Relaxed surfaces of Cd2PbTiO6 (R3)

Miller indices refer to the conventional cell with roughly a = 5.5 Å, c = 14.9 Å. A slab's termination, or an adsorbate's site, needn't be the most stable one. Unless it was free, the lattice is the bulk crystal's, which may come from another functional.

A (0001) slab (6 Cd, 18 O, 3 Pb and 3 Ti atoms), relaxed in r2SCAN with the first 10 atoms held:
30
Lattice="5.4834 0 0 -2.7417 4.7488 0 0 0 28.6439" pbc="T T F"
Cd 0 3.166 12.296
O 1.54 0.033 13.218
O 4.685 1.317 13.218
O 2 3.399 13.218
Pb 2.742 1.583 14.015
Ti 0 0 14.642
O 3.809 0.233 15.502
O 1.039 1.334 15.502
O 3.378 3.182 15.502
Cd 0 3.166 16.348
Cd 0 0 7.841
O 2.056 0.186 8.227
O 4.294 1.688 8.227
O 1.874 2.875 8.227
Pb 0 3.166 9.142
Ti 2.742 1.583 9.541
O 3.406 0.044 10.524
O 1.077 1.777 10.524
O 3.743 2.928 10.524
Cd 0 0 11.413
Cd 2.742 1.583 17.21
O -0.756 1.789 18.181
O 1.57 3.2 18.181
O -0.814 4.509 18.181
Pb 0 0 19.081
Ti 0 3.166 19.554
O 0.644 1.636 20.441
O -1.647 3.373 20.441
O 1.003 4.489 20.441
Cd 2.742 1.583 20.684

A (10-17) slab (12 Cd, 36 O, 6 Pb and 6 Ti atoms), relaxed in r2SCAN with the first 26 atoms held:
60
Lattice="5.4834 0 0 -2.7417 12.1343 0 0 0 26.9941" pbc="T T F"
O 1.039 6.043 11.221
O 1.944 0.791 11.378
Cd 0 10.861 11.466
Cd 2.742 9.051 11.638
O 3.809 7.049 11.67
O 4.282 1.964 11.901
O 0.636 8.691 12.404
O 2 3.226 12.465
Pb 2.742 5.21 12.477
Ti 0 6.91 12.551
O -1.703 10.379 13.157
O -0.798 5.127 13.313
Cd 0 3.063 13.402
Cd 2.742 1.253 13.574
O 1.067 11.385 13.606
O 1.54 6.3 13.837
O 0.636 0.893 14.339
O -0.742 7.563 14.401
Pb 0 9.546 14.413
Ti 2.742 11.247 14.486
O 3.78 2.581 15.093
O 1.944 9.464 15.249
Cd 2.742 7.4 15.338
O 1.067 3.587 15.542
Cd 0 5.59 15.509
O -1.202 10.637 15.773
O -1.635 9.334 7.47
O 1.115 10.318 7.826
Cd 0.077 12.091 8.348
O -2.045 12.02 8.548
O -0.587 6.491 8.623
Pb -0.021 8.538 8.597
Ti 2.811 10.222 8.656
O 3.699 1.663 9.302
O 1.924 8.415 9.426
Cd 2.911 6.522 9.574
O 1.056 2.79 9.806
Cd 0.014 4.678 9.786
O -1.182 9.643 10.034
Pb -0.005 0.904 10.421
O 3.35 4.399 10.392
O 1.971 11.025 10.498
Ti 2.727 2.565 10.638
Pb 0.014 1.767 16.318
O 3.418 5.218 16.317
O 2.045 11.886 16.445
Ti 2.765 3.454 16.529
O 1.022 7.031 16.89
O 1.922 1.629 17.201
Cd -0.024 11.758 17.258
Cd 2.601 9.866 17.38
O -1.723 8.051 17.534
O 4.299 2.816 17.715
O 0.487 9.735 18.114
O 2.02 4.288 18.306
Ti 0.148 7.912 18.266
Pb 2.744 6.283 18.364
Cd -0.058 4.291 18.711
O -0.805 6.217 19.153
O 1.451 7.479 19.501

A (10-14) slab (8 Cd, 24 O, 4 Pb and 4 Ti atoms), relaxed in r2SCAN with the first 17 atoms held:
40
Lattice="5.4834 0 0 0 8.0346 0 0 0 26.0708" pbc="T T F"
O 1.067 3.298 10.951
Pb 0 1.319 11.292
Cd 0 5.249 11.402
Cd 2.742 7.048 11.672
Ti 2.742 2.952 11.773
O 1.944 1.038 12.083
O 3.378 4.716 12.059
O 4.282 2.05 12.874
O 1.039 6.172 13.197
O 2 3.139 13.725
O 3.809 7.04 13.875
Pb 2.742 5.061 14.215
Cd 2.742 0.957 14.326
Cd 0 2.755 14.595
Ti 0 6.694 14.696
O 0.636 0.424 14.982
O 4.685 4.78 15.007
O 1.015 6.705 7.441
O 2.09 3.593 7.919
O 3.746 7.641 8.122
Pb 2.626 5.629 8.326
Cd 2.71 1.481 8.548
Cd 0.098 3.363 8.811
Ti 5.443 7.244 8.813
O 4.593 5.291 9.032
O 0.579 1.059 9.08
O 1.484 6.304 9.997
O 3.799 2.452 10.267
O 4.74 7.429 10.815
O 1.522 5.755 15.8
O 3.839 1.968 15.981
O 4.846 6.854 16.778
O 1.107 2.741 16.959
Pb 0.118 0.786 17.247
Cd 5.425 4.584 17.154
Ti 2.987 2.421 17.534
Cd 2.79 6.444 17.484
O 3.331 4.241 17.815
O 2.074 0.42 17.859
O 4.279 1.657 18.622

A (01-12) slab (6 Cd, 18 O, 3 Pb and 3 Ti atoms), relaxed in r2SCAN with the first 10 atoms held:
30
Lattice="5.4834 0 0 0 5.8726 0 0 0 25.2853" pbc="T T F"
O 3.378 1.359 11.35
O 4.685 4.302 11.689
Cd 0 2.062 11.819
Pb 2.742 5.117 11.895
O 1.54 3.61 12.771
O 1.039 0.362 12.906
Cd 2.742 1.962 13.635
Ti 0 4.791 13.566
O 3.809 5.641 13.834
O 4.742 2.865 13.936
O 0.566 3.835 7.419
O 1.917 0.929 7.736
Pb 0.052 1.909 7.948
Cd 2.571 4.656 7.892
O 4.288 0.353 8.635
O 3.696 2.968 8.869
Ti 2.697 1.496 9.548
Cd 5.418 4.579 9.615
O 1.065 2.347 9.886
O 1.98 5.445 9.966
O 0.651 4.699 15.329
O 1.858 1.706 15.622
Cd 2.774 5.285 15.855
Pb 5.371 2.621 15.961
O 4.259 1.028 16.879
O 3.808 3.702 17.008
Ti 2.501 2.049 17.37
O 1.133 3.256 17.718
Cd 0.096 5.262 17.651
O 1.901 0.552 18.088
